Relaxed surfaces of Tl2SiF6 (P63mc)

Miller indices refer to the conventional cell with roughly a = 5.8 Å, c = 9.5 Å. A slab's termination, or an adsorbate's site, needn't be the most stable one. Unless it was free, the lattice is the bulk crystal's, which may come from another functional.

A (0001) slab (24 F, 4 Si and 8 Tl atoms), relaxed in r2SCAN+rVV10 with the first 18 atoms held:
36
Lattice="5.8044 0 0 -2.9022 5.0268 0 0 0 31.2224" pbc="T T F"
Tl 0 0 11.928
F -1.199 2.659 12.466
F 1.199 2.659 12.466
F 0 4.736 12.466
Si 0 3.351 13.459
F 0 1.952 14.414
F -1.212 4.051 14.414
F 1.212 4.051 14.414
Tl 2.902 1.676 14.567
Tl 0 0 16.656
F 2.902 0.291 17.194
F 1.703 2.368 17.194
F 4.101 2.368 17.194
Si 2.902 1.676 18.187
F 1.69 0.976 19.142
F 4.114 0.976 19.142
F 2.902 3.075 19.142
Tl 0 3.351 19.295
Tl 0 0 7.426
F 2.902 0.283 7.675
F 1.696 2.372 7.675
F 4.109 2.372 7.675
Si 2.902 1.676 8.634
F 1.689 0.975 9.613
F 4.115 0.975 9.613
F 2.902 3.076 9.613
Tl 0 3.351 9.884
Tl 0 0 21.494
F -1.203 2.656 21.899
F 1.203 2.656 21.899
F 0 4.741 21.899
Si 0 3.351 22.904
F 0 1.952 23.842
F -1.211 4.051 23.842
F 1.211 4.051 23.842
Tl 2.902 1.676 24.04

A (10-10) slab (36 F, 6 Si and 12 Tl atoms), relaxed in r2SCAN+rVV10:
54
Lattice="5.8044 0 0 0 9.4556 0 0 0 29.4803" pbc="T T F"
Tl 0 1.064 7.495
F 2.902 1.206 7.516
F 1.677 3.166 8.173
F 4.127 3.166 8.173
Si 2.902 2.257 8.861
Tl 2.902 8.076 8.885
F 0 8.12 9.13
F 1.705 1.248 9.586
F 4.099 1.248 9.586
F 1.204 6.181 9.902
F 4.6 6.181 9.902
F 2.902 3.217 10.261
Tl 0 3.641 10.449
Si 0 7.19 10.546
F 1.22 8.17 11.211
F 4.584 8.17 11.211
F 0 6.249 11.968
Tl 2.902 0.964 12.251
Tl 2.902 5.64 12.288
F 0 1.511 12.515
F 1.214 3.463 13.188
F 4.59 3.463 13.188
Si 0 2.513 13.887
Tl 0 8.338 13.884
F 2.902 8.201 14.196
F 1.198 1.523 14.594
F 4.606 1.523 14.594
F 1.704 6.25 14.886
F 4.1 6.25 14.886
F 0 3.473 15.284
Tl 2.902 3.61 15.596
Si 2.902 7.24 15.593
F 1.688 8.191 16.293
F 4.116 8.191 16.293
F 2.902 6.239 16.965
Tl 0 0.913 17.192
Tl 0 5.691 17.229
F 2.902 1.521 17.512
F 1.682 3.443 18.269
F 4.122 3.443 18.269
Si 2.902 2.463 18.934
Tl 2.902 8.369 19.032
F 0 7.944 19.219
F 1.698 1.454 19.579
F 4.106 1.454 19.579
F 1.197 5.976 19.895
F 4.608 5.976 19.895
F 2.902 3.392 20.351
Tl 0 3.348 20.595
Si 0 6.985 20.62
F 1.225 7.894 21.307
F 4.58 7.894 21.307
Tl 2.902 5.792 21.985
F 0 5.934 21.964

A (11-20) slab (48 F, 8 Si and 16 Tl atoms), relaxed in r2SCAN+rVV10:
72
Lattice="9.4556 0 0 0 10.0535 0 0 0 25.5308" pbc="T T F"
F 3.268 1.115 7.345
F 7.996 8.939 7.345
F 1.303 2.535 7.406
F 6.031 7.519 7.406
Tl 8.238 1.382 8.169
Tl 3.51 8.672 8.169
Si 2.333 1.811 8.522
Si 7.061 8.242 8.522
F 1.306 0.43 8.568
F 3.299 3.2 8.587
Tl 0.852 4.985 8.597
Tl 5.58 5.069 8.597
F 8.027 6.854 8.587
F 6.034 9.624 8.568
F 3.291 1.046 9.74
F 8.019 9.008 9.74
F 1.378 2.484 9.791
F 6.106 7.57 9.791
F 8.136 3.96 9.909
F 3.408 6.094 9.909
F 6.16 2.613 10.032
F 1.432 7.44 10.032
F 8.141 1.843 11.11
F 3.413 8.21 11.11
Si 7.233 3.27 11.172
F 6.275 4.692 11.218
F 1.547 5.362 11.218
Si 2.505 6.783 11.172
Tl 0.93 0.055 11.334
Tl 5.658 9.998 11.334
Tl 3.584 3.344 11.396
Tl 8.312 6.709 11.396
F 8.267 3.937 12.326
F 3.539 6.116 12.326
F 6.28 2.618 12.425
F 1.552 7.436 12.425
F 1.552 2.409 13.106
F 6.28 7.644 13.106
F 3.539 1.09 13.205
F 8.267 8.964 13.205
Tl 8.312 1.682 14.134
Tl 3.584 8.371 14.134
Tl 5.658 4.971 14.197
Tl 0.93 5.082 14.197
F 1.547 0.335 14.313
F 6.275 9.718 14.313
Si 2.505 1.757 14.359
F 3.413 3.183 14.421
F 8.141 6.87 14.421
Si 7.233 8.297 14.359
F 1.432 2.413 15.499
F 6.16 7.64 15.499
F 3.408 1.067 15.621
F 8.136 8.986 15.621
F 6.106 2.543 15.74
F 1.378 7.51 15.74
F 8.019 3.981 15.791
F 3.291 6.072 15.791
Tl 5.58 0.042 16.933
F 8.027 1.827 16.943
F 3.299 8.226 16.943
Tl 0.852 10.011 16.933
Si 7.061 3.216 17.009
F 6.034 4.597 16.963
F 1.306 5.457 16.963
Si 2.333 6.838 17.009
Tl 3.51 3.645 17.362
Tl 8.238 6.409 17.362
F 6.031 2.492 18.125
F 1.303 7.561 18.125
F 7.996 3.912 18.186
F 3.268 6.142 18.186

A (10-11) slab (36 F, 6 Si and 12 Tl atoms), relaxed in r2SCAN+rVV10 with the first 20 atoms held:
54
Lattice="5.8044 0 0 2.9022 10.7087 0 0 0 27.4749" pbc="T T F"
Tl 5.804 1.54 11.398
Tl 5.804 9.132 11.639
F 1.199 4.185 12.02
F 4.605 4.185 12.02
Tl 2.902 6.502 12.138
F 2.902 9.471 12.148
F 5.804 6.237 12.31
Si 5.804 4.737 13.097
F 1.212 0.161 13.667
F 4.592 0.161 13.667
Si 2.902 9.698 13.837
Tl 2.902 2.598 13.858
F 5.804 3.21 13.853
F 4.101 8.496 13.982
F 7.507 8.496 13.982
F 4.592 5.252 14.163
F 7.016 5.252 14.163
F 2.902 9.884 15.521
Tl 5.804 9.89 15.836
Tl 2.902 6.773 16.077
Tl 5.804 0.674 7.506
F 2.902 0.987 7.616
F 4.118 6.523 7.616
F 7.491 6.523 7.616
Tl 5.804 8.64 7.663
F 2.902 8.59 7.838
Si 2.902 7.077 8.642
F 1.67 2.418 9.103
F 4.134 2.418 9.103
Si 2.902 1.288 9.284
Tl 5.804 4.924 9.425
F 1.703 0.056 9.461
F 4.101 0.056 9.461
F 2.902 5.612 9.485
F 4.122 7.666 9.699
F 7.487 7.666 9.699
F 2.902 1.481 10.965
F 1.703 1.801 16.367
F 4.102 1.801 16.367
F 2.902 3.852 16.664
Tl 5.804 4.187 16.7
F 5.804 7.194 16.661
Si 2.902 2.354 17.486
Tl 5.804 0.485 18.138
F 2.902 0.809 18.186
F 4.578 8.563 18.205
F 7.031 8.563 18.205
Si 5.804 7.393 18.352
F 1.68 2.856 18.505
F 4.124 2.856 18.505
F 4.591 6.195 18.462
F 7.018 6.195 18.462
F 5.804 7.566 20.018
Tl 2.902 7.312 20.143
